Relaxed crystal structures

La3Fe2Si2P (I4/mmm), relaxed in r2SCAN:
{"group": "I4/mmm", "cell": {"a": 4.201, "c": 21.112}, "sites": [["La", "2a", 0, 0, 0], ["La", "4e", 0, 0, 0.3578], ["Fe", "4d", 0, 0.5, 0.25], ["Si", "4e", 0, 0, 0.1916], ["P", "2b", 0, 0, 0.5]]}

La3Fe2Si2Se (I4/mmm), relaxed in r2SCAN:
{"group": "I4/mmm", "cell": {"a": 4.221, "c": 21.15}, "sites": [["La", "2a", 0, 0, 0], ["La", "4e", 0, 0, 0.3553], ["Fe", "4d", 0, 0.5, 0.25], ["Si", "4e", 0, 0, 0.1918], ["Se", "2b", 0, 0, 0.5]]}
